Relaxed structures: P63/mmc Zr(10-11) on C2/m Ga4GeO8(001)

2 cells of Zr(10-11) on 2 of Ga4GeO8(001), with [11-2-3] along [010]; the film is strained by +0.1% and −3.4% in the plane and +1.7% along its normal. The learned potential PET-MAD placed the film on the substrate, for up to three pairs of terminations. DFT then relaxed up to 6 Å on each side of the interface, with the rest of the substrate held and the rest of the film rigid, and the same atoms of each slab alone.

The slab of C2/m Ga4GeO8(001) alone (24 Ga, 6 Ge and 48 O atoms), relaxed in r2SCAN+rVV10:
78
Lattice="-6.0142 0 0 1.5036 -6.0915 0 0 0 35.84" pbc="T T F"
O -3.004 -4.791 6.718
O 0.003 -4.791 6.718
O -3.006 -1.388 7.423
O 0.001 -1.388 7.423
Ga -4.51 -0.248 7.63
Ga -1.502 -0.248 7.63
Ga -3.006 -3.309 7.743
Ga 0.001 -3.309 7.743
O -4.51 -3.444 8.804
O -1.503 -3.444 8.804
O -3.008 -5.704 9.476
O -0.001 -5.704 9.476
Ge -4.511 -4.696 10.224
Ge -1.504 -4.696 10.224
O -3.007 -3.654 10.833
O 0 -3.654 10.833
O -4.511 -5.506 11.885
O -1.504 -5.506 11.885
Ga -3.007 -2.742 12.391
Ga 0 -2.742 12.391
O -4.511 -1.728 12.57
O -1.504 -1.728 12.57
Ga -3.007 -5.924 13.002
Ga 0 -5.924 13.002
O -3.007 -4.006 13.776
O 0 -4.006 13.776
O -3.007 -0.048 14.36
O 0 -0.048 14.36
Ga -4.511 -4.221 15.134
Ga -1.504 -4.221 15.134
O -4.511 -2.326 15.566
O -1.504 -2.326 15.566
Ga -3.007 -1.312 15.745
Ga 0 -1.312 15.745
O -3.007 -4.64 16.251
O 0 -4.64 16.251
O -3.007 -0.442 17.371
O 0 -0.442 17.371
Ge -3.007 -5.412 17.912
Ge 0 -5.412 17.912
O -4.511 -4.292 18.453
O -1.504 -4.292 18.453
O -4.511 -0.093 19.573
O -1.504 -0.093 19.573
Ga -4.511 -3.421 20.079
Ga -1.504 -3.421 20.079
O -3.007 -2.407 20.258
O 0 -2.407 20.258
Ga -3.007 -0.512 20.69
Ga 0 -0.512 20.69
O -4.511 -4.685 21.464
O -1.504 -4.685 21.464
O -4.511 -0.727 22.047
O -1.504 -0.727 22.047
Ga -3.007 -4.9 22.822
Ga 0 -4.9 22.822
O -3.007 -3.005 23.254
O 0 -3.005 23.254
Ga -4.511 -1.991 23.433
Ga -1.504 -1.991 23.433
O -4.511 -5.228 23.992
O -1.503 -5.228 23.992
O -4.51 -1.047 24.973
O -1.503 -1.047 24.973
Ge -3.007 -0.014 25.609
Ge 0 -0.014 25.609
O -3.007 -5.12 26.372
O 0 -5.12 26.372
O -3.007 -1.293 27.014
O 0 -1.293 27.014
Ga -4.51 -1.438 28.08
Ga -1.503 -1.438 28.08
Ga -3.007 -4.489 28.213
Ga 0.001 -4.489 28.213
O -4.51 -3.348 28.412
O -1.503 -3.348 28.412
O -3.005 -6.046 29.111
O 0.002 -6.046 29.111

The strained slab of P63/mmc Zr(10-11) alone (20 Zr atoms), relaxed in r2SCAN+rVV10:
20
Lattice="-6.0142 0 0 1.5036 -6.0915 0 0 0 24" pbc="T T F"
Zr -3.238 -1.575 6.939
Zr -2.461 -4.635 6.961
Zr 0.515 -5.516 7.273
Zr -0.251 -2.47 7.294
Zr -4.052 -3.426 9.285
Zr -4.823 -0.38 9.295
Zr -1.024 -4.302 9.693
Zr -1.793 -1.25 9.679
Zr 1.045 -5.33 11.83
Zr 0.293 -2.284 11.83
Zr -2.702 -3.114 12.182
Zr -3.454 -0.068 12.182
Zr -0.62 -4.139 14.316
Zr -1.371 -1.093 14.316
Zr -3.601 -5 14.744
Zr -4.353 -1.954 14.744
Zr -1.419 -5.986 16.741
Zr -2.171 -2.941 16.741
Zr 0.788 -3.821 17.035
Zr 0.036 -0.776 17.035
